Relaxed structures: amorphous SiO2/HfO2 with an oxide layer of 75% Cs and 25% Gd

Each slab has the added oxide between SiO2 below and HfO2 above. Learned potentials melted, quenched and relaxed it. DFT then relaxed only its middle, for up to 12 steps.

A slab (Cs6Gd2Hf24O102Si24), relaxed in r2SCAN:
158
Lattice="10.5 0 0 0 10.5 0 0 0 30" pbc="T T F"
O 5.09 1.649 5.171
O 2.459 2.173 5.186
O 3.092 10.142 5.153
O 7.808 2.2 5.436
O 2.63 7.328 5.46
Si 3.602 1.123 5.656
O 6.095 4.151 5.697
O 10.441 2.784 5.751
O 2.141 4.635 5.844
O 9.418 0.23 5.914
Si 6.279 2.517 5.888
O 0.182 6.115 5.906
Si 3.26 8.761 6.003
Si 1.507 3.139 6.083
Si 9.194 1.832 6.212
Si 1.749 6.162 6.236
O 4.846 8.746 6.227
O 8.343 5.433 6.343
O 9.32 8.074 6.471
O 6.265 6.781 6.643
Si 6.777 5.261 6.688
Si 9.443 6.507 6.842
O 7.219 9.412 6.766
Si 8.832 9.543 6.867
Si 6.088 8.315 7.133
O 3.617 1.126 7.287
O 6.202 2.205 7.486
O 2.619 8.9 7.481
O 1.699 2.822 7.678
O 8.988 1.961 7.837
O 1.749 6.509 7.844
O 6.53 4.688 8.188
Si 3.077 2.262 8.314
O 4.138 3.494 8.414
O 9.324 9.931 8.365
O 9.465 6.393 8.474
Si 5.746 3.326 8.565
Si 2.61 7.685 8.556
O 5.972 8.357 8.766
O 3.969 6.852 8.87
Si 8.945 0.837 8.982
O 7.471 0.791 9.61
O 2.633 1.74 9.815
Si 5.033 7.704 9.85
Si 9.352 6.106 10.043
O 1.935 8.104 9.973
O 10.037 1.031 10.112
O 6.253 3.018 10.085
O 4.463 9.124 10.521
O 8.137 6.806 10.743
Si 6.957 1.736 10.806
O 10.3 5.155 10.782
O 5.779 6.773 10.878
Cs 2.748 4.777 10.981
O 6.865 9.126 11.419
O 5.754 0.963 11.535
Si 2.232 1.41 11.462
Si 1.981 8.649 11.538
Si 5.452 9.884 11.606
O 2.144 10.259 11.579
Si 9.763 1.181 11.696
O 8.289 2.034 11.758
Si 7.066 7.56 11.882
O 0.678 1.889 12.055
O 0.522 8.248 12.175
O 3.22 2.173 12.395
O 3.131 7.78 12.365
O 9.483 10.344 12.555
O 8.426 7.837 12.913
Si 9.751 8.791 13.109
O 4.821 9.624 13.073
O 5.937 7.31 13.167
Cs 8.423 4.689 13.425
Si 4.44 8.04 13.443
Cs 2.06 5.715 14.588
O 10.12 8.827 14.658
O 3.977 7.84 14.914
Cs 3.597 0.849 15.146
O 10.255 4.454 15.477
Cs 9.978 1.542 15.963
Cs 6.675 8.316 15.981
Gd 0.111 8.696 16.85
O 0.842 6.611 17.095
O 1.795 10.114 17.053
Hf 9.896 5.072 17.21
O 8.454 3.553 17.447
O 8.455 6.46 17.488
O 8.769 9.78 17.716
O 3.727 8.519 18.732
O 6.296 1.332 18.837
O 0.705 4.537 18.838
Gd 2.4 6.675 18.832
O 3.56 1.513 18.859
O 3.426 4.654 18.911
O 6.178 4.908 18.904
Hf 2.449 10.173 18.915
O 1.038 1.419 19.034
Hf 7.406 3.15 19.033
O 1.033 8.577 18.988
O 6.643 8.362 19.117
Hf 7.666 10.296 19.249
Hf 7.514 6.453 19.275
Hf 2.351 3.051 19.439
O 8.686 1.697 19.657
O 8.527 4.573 19.98
O 9.249 6.894 20.219
Hf 4.984 8.419 20.426
Hf 4.963 1.359 20.491
Hf 4.872 4.864 20.508
O 9.162 9.913 20.547
Hf 10.346 1.203 20.577
Hf 10.314 5.025 20.588
O 3.941 6.662 20.556
Hf 10.468 8.409 20.618
O 3.874 10.149 20.611
O 3.703 3.079 20.904
O 6.276 3.109 20.929
O 1.143 6.591 20.949
O 0.863 3.143 20.999
O 6.399 6.541 21.029
O 1.177 10.15 21.019
O 6.371 10.205 20.987
O 10.433 1.381 22.645
O 10.429 4.876 22.645
O 10.431 8.378 22.647
O 5.183 1.376 22.657
O 5.178 4.87 22.659
O 5.18 8.367 22.658
O 2.462 1.375 22.841
O 2.458 4.88 22.843
O 2.46 8.378 22.843
O 7.711 1.373 22.85
O 7.705 4.871 22.858
O 7.709 8.373 22.854
Hf 1.345 3.127 23.124
Hf 6.594 3.121 23.145
Hf 1.344 6.628 23.127
Hf 6.594 6.622 23.145
Hf 1.345 10.128 23.127
Hf 6.597 10.123 23.141
Hf 3.929 1.374 24.238
Hf 9.186 1.374 24.236
Hf 3.927 4.875 24.239
Hf 9.186 4.872 24.237
Hf 3.927 8.374 24.239
Hf 9.184 8.374 24.237
O 5.224 3.121 24.617
O 10.481 3.127 24.602
O 5.225 6.619 24.618
O 10.48 6.625 24.603
O 5.223 10.123 24.608
O 10.479 10.129 24.602
O 2.782 3.126 24.654
O 8.039 3.121 24.67
O 2.782 6.628 24.658
O 8.04 6.625 24.667
O 2.781 10.126 24.661
O 8.038 10.125 24.667

A slab (Cs6Gd2Hf24O102Si24), relaxed in r2SCAN:
158
Lattice="10.5 0 0 0 10.5 0 0 0 30" pbc="T T F"
O 1.002 2.716 5.221
O 2.278 7.878 5.243
O 2.104 0.169 5.284
O 9.487 4.816 5.339
O 1.642 5.239 5.35
O 3.65 2.209 5.487
O 10.461 9.365 5.546
Si 2.14 1.703 5.836
Si 0.465 4.179 5.764
Si 1.547 9.244 5.825
O 4.192 6.049 5.929
Si 2.596 6.413 5.948
O 9.032 7.354 5.929
O 7.857 9.764 5.892
O 6.905 5.936 5.987
O 5.622 3.816 6.086
Si 8.516 5.862 6.2
O 6.033 1.217 6.258
Si 4.952 2.414 6.434
Si 9.152 8.893 6.358
Si 5.515 5.344 6.601
Si 6.982 0.121 6.96
O 0.287 3.91 7.354
O 1.738 9.137 7.429
O 2.01 1.713 7.472
O 2.138 6.531 7.503
O 8.753 5.523 7.764
O 6.092 9.52 7.79
O 8.085 0.843 7.944
O 4.447 2.524 7.985
O 9.304 9.105 7.993
O 5.449 5.414 8.237
Si 2.284 7.912 8.325
O 3.814 0.083 8.352
Si 3.244 1.565 8.514
Si 9.769 4.477 8.454
O 3.886 8.082 8.574
Si 4.805 9.402 8.761
Si 8.977 10.38 8.944
O 9.009 3.285 9.247
O 0.117 5.283 9.564
O 1.364 7.813 9.627
O 10.325 0.317 9.785
Si 5.574 5.156 9.823
O 2.763 1.975 9.984
O 7.086 4.672 10.2
O 7.941 10.067 10.158
O 5.218 9.525 10.315
O 4.575 4.113 10.528
Si 8.176 3.561 10.636
O 5.299 6.584 10.569
Si 0.236 4.921 11.129
O 7.718 2.102 11.156
Si 1.394 7.716 11.229
Si 0.19 0.109 11.394
O 1.312 3.774 11.377
Si 7.822 0.514 11.491
Si 2.255 2.422 11.452
O 9.258 4.355 11.623
O 2.925 7.589 11.641
O 0.662 9.078 11.74
O 0.568 6.395 11.79
O 1.22 1.234 11.917
Si 4.39 6.948 11.896
Cs 8.045 7.328 11.861
Si 5.096 9.751 11.961
O 9.278 0.288 12.222
Si 4.63 4.005 12.211
O 6.626 10.384 12.347
O 3.909 0.063 12.506
O 3.404 2.918 12.477
O 5.234 8.166 12.572
O 4.123 5.556 12.675
O 6.026 3.725 12.839
Cs 9.891 2.521 14.503
Cs 6.001 1.766 15.026
Cs 3.299 5.255 15.761
Cs 2.664 8.758 15.908
Cs 7.662 9.049 16.093
O 1.119 3.552 16.449
O 0.528 0.231 16.735
O 4.199 0.444 16.722
O 8.881 3.678 16.659
Gd 2.165 1.715 16.825
O 5.484 3.845 16.827
Gd 7.16 5.154 16.793
O 5.848 6.981 16.798
Hf 10.307 3.934 18.006
O 9.034 5.782 18.258
O 3.514 2.272 18.45
O 3.911 5.473 18.518
O 1.074 5.558 18.523
O 3.914 8.794 18.454
O 9.193 8.811 18.504
O 6.402 9.19 18.506
Hf 4.905 0.184 18.559
O 6.196 1.872 18.629
O 0.806 2.012 18.639
O 1.226 8.755 18.601
Hf 5.165 7.19 18.741
Hf 0.045 10.462 18.68
Hf 5.034 3.696 18.845
O 6.439 5.346 18.798
Hf 10.358 7.188 19.061
O 8.828 0.479 19.621
O 8.838 3.558 19.618
Hf 7.7 9.022 20.029
O 3.569 0.258 20.059
Hf 7.562 1.949 20.106
Hf 2.317 2.113 20.132
Hf 2.524 5.437 20.084
Hf 7.911 5.372 20.116
Hf 2.623 8.885 20.095
O 3.683 7.165 20.335
O 3.661 3.736 20.401
O 6.437 7.326 20.406
O 1.094 0.151 20.479
O 8.947 7.144 20.455
O 6.46 0.169 20.605
O 6.415 3.678 20.574
O 1.155 3.773 20.573
O 1.172 7.175 20.602
O 2.319 1.96 22.198
O 7.566 1.956 22.186
O 2.322 5.458 22.204
O 7.569 5.463 22.188
O 2.319 8.953 22.197
O 7.567 8.955 22.192
O 5.039 1.949 22.386
O 10.294 1.959 22.387
O 5.044 5.452 22.395
O 10.295 5.455 22.392
O 5.043 8.949 22.392
O 10.294 8.957 22.386
Hf 0.91 0.206 22.677
Hf 6.156 0.201 22.675
Hf 0.912 3.707 22.686
Hf 6.155 3.7 22.67
Hf 0.913 7.206 22.683
Hf 6.161 7.202 22.68
Hf 3.575 1.948 23.782
Hf 8.822 1.955 23.771
Hf 3.578 5.449 23.788
Hf 8.822 5.455 23.774
Hf 3.575 8.947 23.783
Hf 8.825 8.956 23.774
O 2.283 0.205 24.149
O 7.531 0.211 24.144
O 7.53 3.708 24.137
O 4.726 0.198 24.208
O 9.972 0.206 24.2
O 2.283 3.7 24.161
O 4.726 3.695 24.205
O 9.97 3.704 24.207
O 2.283 7.207 24.16
O 4.726 7.197 24.21
O 7.532 7.207 24.154
O 9.972 7.207 24.201

A slab (Cs6Gd2Hf24O102Si24), relaxed in r2SCAN:
158
Lattice="10.5 0 0 0 10.5 0 0 0 30" pbc="T T F"
O 3.56 4.599 5.181
O 1.228 3.155 5.383
O 6.222 5.467 5.435
O 5.62 2.829 5.507
O 1.014 5.761 5.533
O 0.452 0.403 5.778
Si 5.069 4.354 5.827
Si 2.032 4.522 5.832
O 8.871 6.285 5.848
O 6.392 0.08 5.891
O 6.923 8.059 5.956
O 0.21 8.219 6.038
Si 7.275 6.494 6.19
Si 0.953 1.858 6.344
Si 10.4 6.647 6.335
Si 6.131 1.59 6.459
Si 10.399 9.663 6.711
Si 7.186 9.444 6.771
O 8.786 9.761 6.881
O 2.431 1.623 6.954
O 7.603 1.926 7.018
O 10.278 2.245 7.399
O 4.848 4.446 7.434
O 2.263 4.556 7.444
O 5.017 1.381 7.612
O 8.531 4.134 7.774
O 7.056 6.276 7.781
Si 8.781 2.547 7.906
O 0.083 6.417 7.945
Si 3.51 1.493 8.146
O 0.661 9.747 8.156
O 6.623 9.384 8.306
Si 3.548 4.322 8.403
Si 7.683 5.137 8.712
O 3.064 0.186 8.955
O 3.448 2.837 9.05
O 8.601 2.085 9.432
Si 1.665 9.992 9.445
Si 10.345 6.028 9.473
O 6.549 4.428 9.593
O 3.617 5.386 9.561
O 8.764 5.8 9.708
O 0.63 4.654 9.856
Si 6.444 9.313 9.953
O 2.329 8.707 10.199
O 6.956 0.274 10.512
O 0.816 0.411 10.464
O 4.908 9.203 10.484
O 0.278 7.121 10.597
O 7.239 8.065 10.657
Si 7.92 1.542 10.786
Si 6.498 4.304 11.202
Si 3.744 5.359 11.173
Si 3.622 8.478 11.174
Si 0.923 4.263 11.406
O 3.975 6.916 11.402
O 7.088 2.795 11.507
O 0.585 2.744 11.67
O 4.96 4.404 11.682
Si 0.259 1.125 11.837
O 9.089 1.092 11.791
O 2.448 4.635 11.8
O 7.273 5.544 11.896
Si 7.436 7.218 12.085
Si 0.006 6.884 12.197
O 0.025 5.236 12.382
O 9.017 7.392 12.543
O 3.265 8.976 12.685
O 0.783 0.611 13.204
O 1.093 7.556 13.167
O 6.487 7.699 13.238
Cs 5.547 0.464 13.657
Si 2.579 7.969 13.854
Cs 8.438 3.667 14.1
O 3.475 6.68 14.125
Cs 2.206 2.687 14.592
Cs 9.876 9.403 14.985
Gd 5.462 7.003 15.188
O 2.325 8.758 15.246
O 5.366 9.146 15.806
O 6.273 2.129 16.002
O 3.55 0.743 16.133
O 7.603 7.626 16.448
O 6.059 5.348 16.467
Cs 1.276 5.807 16.735
O 8.097 0.218 16.757
O 8.486 4.096 16.828
Hf 3.594 9.277 16.825
O 3.855 3.831 17.045
O 4.157 7.265 17.107
Hf 4.66 2.006 17.22
Hf 7.919 2.199 17.311
Hf 6.832 9.357 17.263
Hf 7.78 5.894 17.476
Hf 4.649 5.368 18.096
O 5.058 10.362 18.07
O 9.543 1.912 18.456
O 9.511 6.359 18.461
O 6.455 2.17 18.595
O 3.237 1.745 18.779
O 2.669 9.11 18.796
O 6.409 6.215 18.881
O 2.938 5.873 19.072
O 7.18 8.883 19.113
Hf 3.975 0.133 19.74
O 4.964 4.044 19.694
Cs 9.99 9.486 19.828
O 0.568 4.159 19.987
O 8.338 4.125 20.2
Hf 2.971 7.486 20.239
Hf 9.867 2.523 20.288
Gd 2.755 3.355 20.259
Hf 9.816 5.732 20.272
Hf 6.561 3.01 20.442
Hf 6.364 7.636 20.407
O 4.669 8.91 20.413
O 1.109 1.613 20.844
O 1.081 6.831 20.822
O 4.813 1.533 20.894
O 8.092 1.61 20.891
O 4.648 6.561 20.919
O 8.17 6.801 20.928
O 2.89 2.801 22.503
O 6.393 2.805 22.501
O 9.884 2.808 22.505
O 2.906 8.051 22.497
O 6.4 8.054 22.497
O 9.892 8.055 22.503
O 2.895 0.275 22.692
O 6.399 0.279 22.692
O 9.897 0.278 22.695
O 2.899 5.523 22.696
O 6.399 5.526 22.699
O 9.899 5.529 22.706
Hf 1.146 1.391 22.986
Hf 4.647 1.393 22.981
Hf 8.147 1.397 22.984
Hf 1.151 6.639 22.986
Hf 4.65 6.642 22.983
Hf 8.147 6.645 22.989
Hf 2.896 4.055 24.089
Hf 6.395 4.055 24.089
Hf 9.894 4.056 24.093
Hf 2.901 9.304 24.081
Hf 6.4 9.307 24.081
Hf 9.898 9.308 24.086
O 1.14 2.759 24.459
O 4.646 2.761 24.456
O 8.14 2.763 24.461
O 1.15 5.201 24.518
O 4.645 5.205 24.514
O 8.145 5.206 24.518
O 1.156 8.01 24.453
O 4.654 8.012 24.454
O 8.144 8.014 24.461
O 1.148 10.45 24.512
O 4.648 10.454 24.506
O 8.15 10.457 24.509

A slab (Cs6Gd2Hf24O102Si24), relaxed in r2SCAN:
158
Lattice="10.5 0 0 0 10.5 0 0 0 30" pbc="T T F"
O 8.038 7.598 5.292
O 9.515 9.741 5.314
O 1.297 8.131 5.377
O 1.598 0.231 5.542
O 1.614 5.299 5.495
O 8.597 4.931 5.677
O 2.584 2.646 5.791
O 6.602 9.758 5.771
Si 8.099 9.102 5.922
Si 0.568 9.525 5.875
Si 1.216 6.733 6.218
O 4.185 0.449 6.253
O 0.085 3.268 6.289
Si 1.607 3.85 6.299
Si 8.619 6.443 6.256
Si 2.69 1.112 6.374
O 10.165 6.702 6.657
Si 9.147 3.828 6.753
O 7.977 2.748 6.919
Si 5.559 10.349 6.91
O 8.351 9.051 7.534
O 0.426 9.484 7.501
O 7.773 6.522 7.628
O 2.138 6.81 7.553
O 6.371 1.012 7.658
O 2.039 4.202 7.818
O 2.243 1.185 7.944
O 9.152 0.88 8.119
Si 7.746 1.691 8.114
O 5.19 9.317 8.142
O 9.245 4.48 8.261
Si 9.56 9.828 8.289
Si 2.451 5.575 8.566
Si 8.066 5.465 8.809
O 4.051 5.562 8.811
O 6.657 4.666 8.888
Si 2.042 0.882 9.453
Si 5.184 4.631 9.479
O 7.626 2.178 9.659
O 4.453 3.175 9.656
Si 5.613 9.052 9.715
O 9.675 9.155 9.737
O 7.199 9.132 9.84
O 1.806 5.718 10.03
O 4.945 7.627 10.027
O 0.612 0.582 10.123
O 3.163 10.488 10.098
O 8.198 6.138 10.298
O 2.063 2.352 10.37
Si 8.479 9.36 10.809
Si 3.538 2.977 10.981
O 5.337 5.154 10.998
O 5.281 9.939 11.088
Si 8.25 1.99 11.172
O 9.855 2.648 11.176
Si 0.653 1.741 11.284
Si 4.951 6.691 11.35
O 8.518 0.374 11.39
Si 3.947 0.197 11.538
Si 2.164 5.625 11.655
O 4.206 1.785 11.811
O 3 4.179 11.84
Si 7.893 6.719 11.86
O 8.556 8.223 11.927
O 3.445 6.683 11.972
O 6.269 7.117 12.185
O 7.605 2.758 12.35
O 0.883 5.636 12.525
O 1.154 1.454 12.745
O 3.083 10.209 12.781
O 8.342 5.79 13.035
Gd 9.721 4.109 13.441
Si 2.043 0.509 13.879
Cs 5.889 4.032 14.145
Cs 4.531 8.388 14.578
O 1.112 9.966 14.623
O 2.779 1.326 15.016
O 0.601 4.06 15.019
O 8.527 3.501 15.203
Cs 8.486 0.192 15.715
Cs 1.669 6.712 15.831
Cs 7.819 6.881 16.151
O 6.17 9.243 16.411
Hf 9.944 3.597 16.565
Hf 1.63 0.175 16.685
O 0.273 1.746 16.989
O 0.348 9.198 17.012
Cs 5.086 1.997 17.143
O 9.973 5.486 17.234
O 3.384 9.909 17.241
O 4.508 6.852 17.356
Hf 5.104 8.912 17.968
O 8.821 3.09 18.337
O 6.321 4.222 18.479
O 1.326 0.327 18.796
O 1.294 7.223 18.76
O 6.472 7.416 18.823
O 0.88 3.812 18.871
Hf 5.25 5.785 18.877
Hf 0.152 9.056 18.978
O 5.964 10.492 18.959
Hf 10.41 5.708 19.143
Hf 10.303 1.864 19.217
O 9.179 10.47 19.18
O 9.301 7.589 19.31
O 3.54 2.381 19.598
O 3.857 8.619 19.818
O 3.529 5.475 19.872
Hf 7.595 3.636 20.057
Gd 3.038 0.316 20.225
O 8.796 5.296 20.229
Hf 7.432 0.385 20.275
Hf 2.356 3.722 20.286
Hf 2.527 7.276 20.339
Hf 7.666 7.165 20.381
O 8.859 2.059 20.556
O 1.169 2.065 20.8
O 6.379 2.084 20.77
O 1.162 5.583 20.822
O 6.33 5.591 20.751
O 1.256 8.955 20.751
O 6.95 9.01 20.892
O 2.417 0.285 22.423
O 7.667 0.284 22.427
O 2.414 3.785 22.425
O 7.666 3.784 22.429
O 2.417 7.285 22.422
O 7.668 7.283 22.428
O 5.139 0.285 22.62
O 10.388 0.284 22.616
O 5.137 3.783 22.619
O 10.387 3.785 22.62
O 5.141 7.284 22.619
O 10.388 7.285 22.619
Hf 1.003 2.036 22.907
Hf 6.254 2.035 22.912
Hf 1.002 5.536 22.906
Hf 6.253 5.533 22.91
Hf 1.004 9.035 22.904
Hf 6.255 9.034 22.909
Hf 3.667 0.283 24.009
Hf 8.92 0.283 24.011
Hf 3.666 3.782 24.01
Hf 8.917 3.784 24.014
Hf 3.667 7.283 24.007
Hf 8.918 7.284 24.012
O 2.372 2.036 24.382
O 4.814 2.034 24.437
O 7.623 2.036 24.387
O 10.065 2.033 24.433
O 2.37 5.539 24.38
O 4.812 5.532 24.432
O 7.621 5.536 24.386
O 10.064 5.535 24.434
O 2.372 9.038 24.379
O 4.814 9.033 24.432
O 7.623 9.037 24.385
O 10.065 9.035 24.432

A slab (Cs6Gd2Hf24O102Si24), relaxed in r2SCAN:
158
Lattice="10.5 0 0 0 10.5 0 0 0 30" pbc="T T F"
O 3.55 8.438 5.093
O 6.117 7.909 5.154
O 8.722 7.001 5.325
O 0.806 8.001 5.287
O 2.307 5.9 5.534
Si 2.321 7.546 5.715
O 5.354 0.035 5.752
O 6.654 5.325 5.795
Si 4.986 8.916 5.779
Si 7.18 6.887 5.885
O 6.625 2.439 6.156
Si 10.06 7.42 6.191
O 7.717 10.283 6.62
Si 6.469 0.862 6.676
O 0.992 3.598 6.728
Si 6.401 3.985 6.737
Si 1.484 5.181 6.782
O 0.138 6.085 6.952
O 9.618 8.591 7.243
O 4.889 4.062 7.307
O 2.421 7.739 7.329
O 7.299 7.582 7.37
O 4.834 8.659 7.385
Si 8.091 9.01 7.608
O 7.447 4.266 7.937
O 2.571 5.163 8.008
Si 1.266 2.675 8.062
O 0.709 1.144 8.175
Si 3.432 8.661 8.18
O 2.777 10.134 8.172
O 6.251 1.048 8.301
O 2.889 2.609 8.254
Si 3.678 4.028 8.374
Si 1.501 0.054 9.091
O 7.713 9.504 9.101
O 0.636 3.495 9.309
Si 7.5 4.991 9.355
Si 6.845 0.286 9.648
O 3.701 8.109 9.639
O 8.842 5.842 9.653
O 0.584 9.345 9.694
O 6.185 5.863 9.807
O 4.166 4.277 9.905
O 2.102 0.771 10.394
O 7.516 3.751 10.403
O 7.901 1.108 10.571
O 5.587 10.432 10.577
Si 5.021 5.303 10.825
Si 0.599 3.541 10.913
Si 9.458 6.008 11.16
Si 3.43 7.886 11.206
Si 0.474 8.697 11.235
O 9.935 2.554 11.412
O 0.268 5.063 11.359
O 9.789 7.563 11.361
O 4.136 6.453 11.519
O 1.848 7.845 11.46
O 1.99 3.048 11.624
Si 2.394 1.461 11.809
Si 8.65 1.68 11.874
Si 7.332 4.128 11.967
O 5.773 4.584 12.117
O 4.078 9.037 12.121
Si 5.009 10.421 12.127
O 3.927 1.204 12.218
O 8.326 5.419 12.236
O 7.73 2.764 12.747
O 9.23 0.534 12.84
O 1.383 0.861 12.925
Si 0.173 10.222 13.006
O 6.048 10.44 13.29
O 1.583 6.523 14.342
Cs 5.53 7.498 14.417
O 0.202 9.515 14.412
Cs 0.969 3.86 14.571
O 2.879 6.222 15.038
Cs 4.805 2.027 15.252
Gd 1.818 8.363 15.572
O 3.521 9.83 15.784
Cs 8.003 10.107 15.95
Cs 9.122 6.072 16.62
O 1.135 4.837 17.25
Gd 3.201 5.575 17.221
O 0.409 8.387 17.24
O 3.042 7.754 17.437
O 5.944 8.308 17.394
O 5.26 4.734 17.533
Hf 4.243 9.447 17.549
O 5.419 0.646 17.64
Cs 0.571 1.091 17.819
O 9.617 3.468 18.774
Hf 1.264 8.002 18.948
O 2.623 9.819 18.883
O 7.61 6.27 19.032
O 2.189 3.101 19.066
O 7.714 9.916 19.107
O 6.973 2.828 19.232
Hf 0.756 4.547 19.241
O 2.344 6.134 19.216
Hf 6.144 4.75 19.265
Hf 6.583 8.083 19.276
Hf 6.239 0.937 19.432
O 10.347 6.496 19.395
O 5.153 9.449 19.812
O 5.208 6.695 19.863
O 0.024 9.061 20.1
O 4.545 1.333 20.388
O 4.575 4.319 20.424
O 9.841 1.275 20.462
Hf 8.743 2.916 20.523
Hf 3.192 2.819 20.701
Hf 8.846 6.173 20.721
Hf 3.388 10.035 20.705
Hf 8.98 10.043 20.735
Hf 3.526 6.156 20.782
O 9.98 4.508 20.999
O 7.431 4.68 21.114
O 2.6 8.083 21.058
O 7.77 8.057 21.086
O 2.194 1.075 21.241
O 7.397 1.063 21.197
O 2.172 4.604 21.244
O 3.433 2.859 22.826
O 8.682 2.857 22.825
O 3.434 6.348 22.825
O 8.682 6.354 22.824
O 3.436 9.849 22.82
O 8.688 9.851 22.824
O 0.903 2.852 23.015
O 6.154 2.854 23.019
O 0.904 6.351 23.016
O 6.155 6.351 23.021
O 0.908 9.852 23.023
O 6.159 9.85 23.013
Hf 2.02 1.103 23.305
Hf 7.272 1.104 23.301
Hf 2.023 4.603 23.307
Hf 7.272 4.603 23.307
Hf 2.023 8.101 23.303
Hf 7.275 8.101 23.306
Hf 4.685 2.852 24.412
Hf 9.934 2.852 24.41
Hf 4.685 6.35 24.413
Hf 9.937 6.351 24.41
Hf 4.688 9.849 24.404
Hf 9.935 9.851 24.412
O 0.579 1.103 24.834
O 3.389 1.104 24.776
O 5.83 1.099 24.826
O 8.636 1.106 24.777
O 0.583 4.599 24.833
O 3.39 4.609 24.785
O 5.834 4.598 24.837
O 8.64 4.609 24.782
O 0.585 8.099 24.832
O 3.392 8.102 24.775
O 5.835 8.103 24.833
O 8.643 8.104 24.782

A slab (Cs6Gd2Hf24O102Si24), relaxed in r2SCAN:
158
Lattice="10.5 0 0 0 10.5 0 0 0 30" pbc="T T F"
O 10.174 3.996 5.146
O 0.719 6.55 5.213
O 10.313 9.225 5.306
O 7.575 3.194 5.447
O 9.475 1.37 5.537
O 2.319 4.42 5.524
O 6.128 1.006 5.623
O 4.923 3.544 5.798
Si 0.816 5 5.778
Si 9.132 2.937 5.854
Si 0.765 8.012 5.917
O 2.261 8.677 5.977
Si 6.217 2.586 6.125
O 4.152 6.164 6.066
Si 10.264 0.127 6.19
O 5.412 8.695 6.2
Si 3.755 4.588 6.297
O 3.888 0.28 6.377
O 1.303 0.606 6.406
Si 5.433 10.312 6.518
Si 2.505 10.096 6.779
Si 4.936 7.294 6.943
O 0.504 5.069 7.376
O 6.242 6.45 7.39
O 9.269 3.171 7.458
O 0.287 7.834 7.461
O 6.409 2.52 7.75
O 9.679 10.195 7.653
O 8.171 8.088 7.811
O 3.454 4.271 7.861
O 6.099 10.469 8.001
Si 9.75 4.507 8.243
O 4.032 7.667 8.247
Si 9.619 8.668 8.211
O 8.523 5.543 8.369
Si 7.463 6.754 8.383
O 2.544 9.824 8.371
Si 6.594 1.3 8.811
Si 3.387 8.745 9.272
O 8.086 1.137 9.394
Si 3.101 4.148 9.422
O 10.207 4.153 9.732
O 2.082 2.928 9.824
O 6.861 7.171 9.819
O 9.848 8.524 9.799
O 2.283 5.421 10.026
O 5.654 1.67 10.08
O 4.623 4.262 10.062
O 4.431 9.575 10.205
O 2.624 7.833 10.357
Si 0.651 3.223 10.711
O 10.206 1.833 10.833
Si 8.731 1.205 10.888
Si 2.662 6.434 11.213
Si 6.895 7.229 11.422
Si 9.551 8.802 11.363
Si 5.148 4.739 11.523
O 8.775 10.208 11.516
Si 5.947 1.826 11.667
O 7.581 1.912 11.844
O 6.503 5.665 11.819
Si 4.665 9.5 11.816
O 8.43 7.66 11.894
O 3.996 5.806 11.963
O 5.83 8.325 12.025
O 0.946 3.777 12.143
O 0.428 8.936 12.18
O 5.27 0.464 12.316
O 5.393 3.272 12.256
O 1.809 6.857 12.518
O 3.251 9.169 12.562
Si 1.785 8.434 13.038
Cs 1.943 1.391 13.689
Cs 9.989 5.639 13.928
O 1.543 8.632 14.553
Cs 7.686 9.274 14.775
O 4.066 1.908 15.418
Cs 5.499 4.583 15.635
O 9.846 7.672 16.191
O 3.806 9.101 16.381
Cs 9.257 1.572 16.554
O 6.803 7.575 16.708
O 1.749 0.432 16.788
Hf 3.852 0.677 16.808
Gd 1.284 8.642 16.884
Cs 2.079 4.138 17.052
O 8.016 4.322 17.215
O 5.893 0.075 17.275
Hf 5.182 8.307 17.534
Gd 8.678 6.578 17.572
O 4.309 6.617 18.117
O 3.207 1.807 18.421
O 0.708 6.317 18.412
O 10.394 9.798 18.423
O 0.358 2.427 18.704
O 5.541 2.534 18.684
Hf 1.462 0.722 18.922
Hf 7.084 3.777 18.879
O 2.351 9.344 18.871
O 6.623 5.755 19.078
Hf 6.468 0.536 19.172
O 8.082 2.003 19.221
O 5.084 9.333 19.304
O 8.721 7.444 19.668
O 3.08 4.543 19.894
O 7.854 9.909 19.855
Hf 4.586 5.962 20.013
Hf 4.077 2.519 20.216
Hf 1.393 6.027 20.179
Hf 9.646 9.267 20.178
Hf 9.737 2.675 20.293
O 8.39 4.336 20.326
Hf 3.492 9.334 20.447
O 3.078 7.289 20.489
O 2.773 0.784 20.596
O 0.034 0.705 20.716
Hf 7.688 6.212 20.719
O 5.422 0.984 20.799
O 5.528 4.153 20.776
O 0.44 4.28 20.836
O 5.912 7.317 20.908
O 0.442 7.724 20.879
O 4.25 2.454 22.439
O 9.501 2.456 22.443
O 4.242 5.939 22.441
O 9.492 5.94 22.443
O 4.249 9.443 22.44
O 9.501 9.443 22.441
O 1.525 2.445 22.633
O 6.776 2.449 22.636
O 1.518 5.942 22.638
O 6.768 5.948 22.642
O 1.525 9.44 22.63
O 6.771 9.444 22.637
Hf 0.412 0.692 22.923
Hf 5.66 0.698 22.925
Hf 0.401 4.192 22.929
Hf 5.655 4.196 22.928
Hf 0.406 7.691 22.926
Hf 5.655 7.695 22.929
Hf 2.992 2.445 24.021
Hf 8.243 2.448 24.026
Hf 2.987 5.94 24.025
Hf 8.238 5.945 24.029
Hf 2.991 9.44 24.021
Hf 8.241 9.445 24.023
O 1.844 0.69 24.448
O 4.283 0.697 24.39
O 9.534 0.697 24.39
O 4.279 4.194 24.399
O 9.528 4.196 24.404
O 4.279 7.693 24.396
O 9.531 7.693 24.394
O 7.095 0.696 24.451
O 1.837 4.192 24.455
O 7.088 4.196 24.457
O 1.84 7.693 24.453
O 7.09 7.7 24.459
